Relaxed structures from a DFT study of NH adsorbed on Si/Ti-terminated Ti5Si3(0001)

They can include metastable forms and reference structures, such as a clean host or a free molecule. Learned potentials proposed many of the starting structures, and made any amorphous part.

A slab (HNSi36Ti54, net moment 2.8 μB), relaxed in rev-vdW-DF2 with the first 48 atoms held:
92
Lattice="12.894 0 0 -6.447 11.1665 0 0 0 22.5" pbc="T T F"
Si 6.447 0.807 6
Si 2.525 1.458 6
Si 10.369 1.458 6
Ti 0 1.858 6
Ti 4.838 2.793 6
Ti 8.056 2.793 6
Si 0 4.529 6
Si 3.922 5.18 6
Si 8.972 5.18 6
Ti 6.447 5.58 6
Ti -1.609 6.515 6
Ti 1.609 6.515 6
Si 6.447 8.251 6
Si -2.525 8.902 6
Si 2.525 8.902 6
Ti 0 9.303 6
Ti -4.838 10.237 6
Ti 4.838 10.237 6
Ti 4.298 0 7.276
Ti 8.596 0 7.276
Ti -2.149 3.722 7.276
Ti 2.149 3.722 7.276
Ti -4.298 7.444 7.276
Ti 4.298 7.444 7.276
Ti 1.609 0.929 8.552
Ti 11.285 0.929 8.552
Ti 6.447 1.864 8.552
Si 3.922 2.264 8.552
Si 8.972 2.264 8.552
Si 0 2.915 8.552
Ti 4.838 4.651 8.552
Ti 8.056 4.651 8.552
Ti 0 5.586 8.552
Si -2.525 5.987 8.552
Si 2.525 5.987 8.552
Si 6.447 6.637 8.552
Ti -1.609 8.373 8.552
Ti 1.609 8.373 8.552
Ti 6.447 9.308 8.552
Si -3.922 9.709 8.552
Si 3.922 9.709 8.552
Si 0 10.36 8.552
Ti 4.298 0 9.829
Ti 8.596 0 9.829
Ti -2.149 3.722 9.829
Ti 2.149 3.722 9.829
Ti -4.298 7.444 9.829
Ti 4.298 7.444 9.829
Ti 0 1.818 11.043
Ti -4.872 10.258 11.042
Ti 4.872 10.258 11.042
Si 6.447 0.787 11.067
Si 2.557 1.476 11.132
Si 10.336 1.477 11.133
Ti 4.869 2.811 11.082
Ti 8.024 2.812 11.082
Si 0 4.477 11.133
Si 3.905 5.19 11.067
Si 8.989 5.19 11.067
Ti 6.447 5.545 11.082
Ti -1.586 6.529 11.086
Ti 1.586 6.528 11.085
Si 6.447 8.214 11.132
Si -2.571 8.928 11.133
Si 2.57 8.928 11.133
Ti 0 9.276 11.086
Ti 4.366 0.039 12.534
Ti 8.528 0.037 12.533
Ti 2.217 3.76 12.533
Ti 10.679 3.762 12.533
Ti 4.299 7.367 12.533
Ti 8.596 7.366 12.534
Ti 1.524 0.88 13.51
Ti 11.372 0.878 13.509
Ti 6.448 1.847 13.471
Si 0.001 3.012 13.478
Ti 4.825 4.659 13.47
Ti 8.072 4.659 13.471
Ti 0.001 5.626 13.482
Ti -1.575 8.354 13.483
Ti 1.575 8.353 13.482
Ti 6.446 9.408 13.51
Si -3.837 9.66 13.477
Si 3.84 9.66 13.479
Si 3.949 2.279 13.691
Si 8.948 2.278 13.687
Si -2.485 6.009 13.738
Si 2.487 6.009 13.736
Si 6.447 6.607 13.691
Si 0 10.314 13.738
N 0.004 0 14.511
H 0.003 0 15.545

A slab (HNSi36Ti54, net moment 1.2 μB), relaxed in rev-vdW-DF2 with the first 48 atoms held:
92
Lattice="12.894 0 0 -6.447 11.1665 0 0 0 22.5" pbc="T T F"
Si 6.447 0.807 6
Si 2.525 1.458 6
Si 10.369 1.458 6
Ti 0 1.858 6
Ti 4.838 2.793 6
Ti 8.056 2.793 6
Si 0 4.529 6
Si 3.922 5.18 6
Si 8.972 5.18 6
Ti 6.447 5.58 6
Ti -1.609 6.515 6
Ti 1.609 6.515 6
Si 6.447 8.251 6
Si -2.525 8.902 6
Si 2.525 8.902 6
Ti 0 9.303 6
Ti -4.838 10.237 6
Ti 4.838 10.237 6
Ti 4.298 0 7.276
Ti 8.596 0 7.276
Ti -2.149 3.722 7.276
Ti 2.149 3.722 7.276
Ti -4.298 7.444 7.276
Ti 4.298 7.444 7.276
Ti 1.609 0.929 8.552
Ti 11.285 0.929 8.552
Ti 6.447 1.864 8.552
Si 3.922 2.264 8.552
Si 8.972 2.264 8.552
Si 0 2.915 8.552
Ti 4.838 4.651 8.552
Ti 8.056 4.651 8.552
Ti 0 5.586 8.552
Si -2.525 5.987 8.552
Si 2.525 5.987 8.552
Si 6.447 6.637 8.552
Ti -1.609 8.373 8.552
Ti 1.609 8.373 8.552
Ti 6.447 9.308 8.552
Si -3.922 9.709 8.552
Si 3.922 9.709 8.552
Si 0 10.36 8.552
Ti 4.298 0 9.829
Ti 8.596 0 9.829
Ti -2.149 3.722 9.829
Ti 2.149 3.722 9.829
Ti -4.298 7.444 9.829
Ti 4.298 7.444 9.829
Si 6.45 0.767 11.101
Si 2.556 1.472 11.09
Si 10.348 1.47 11.076
Ti 0.003 1.821 11.08
Ti 4.867 2.799 11.079
Ti 8.03 2.808 11.093
Si -0.005 4.489 11.093
Si 3.899 5.193 11.099
Si 9.008 5.197 11.101
Ti 6.457 5.551 11.079
Ti -1.582 6.531 11.058
Ti 1.58 6.532 11.087
Si 6.45 8.217 11.09
Si -2.553 8.918 11.098
Si 2.557 8.927 11.093
Ti 0 9.271 11.058
Ti -4.864 10.252 11.079
Ti 4.871 10.253 11.08
Ti 8.624 0.036 12.538
Ti 2.144 3.707 12.531
Ti 10.728 3.68 12.538
Ti -4.296 7.453 12.536
Ti 4.309 7.456 12.531
Ti -2.155 11.16 12.536
Ti 4.881 4.626 13.442
Ti 1.621 0.928 13.466
Ti 11.281 0.931 13.464
Ti 6.444 1.86 13.477
Ti 8.058 4.656 13.477
Ti 0.014 5.56 13.503
Ti -1.603 8.37 13.478
Ti 1.639 8.373 13.502
Ti 6.454 9.298 13.466
Si -2.497 5.979 13.618
Si 2.55 5.972 13.632
Si 0.021 10.339 13.619
Si 3.952 2.276 13.677
Si 8.928 2.29 13.721
Si -0.002 2.873 13.67
Si 6.452 6.605 13.677
Si -3.94 9.719 13.677
Si 3.957 9.731 13.67
N 1.117 6.8 14.646
H 1.152 6.781 15.673
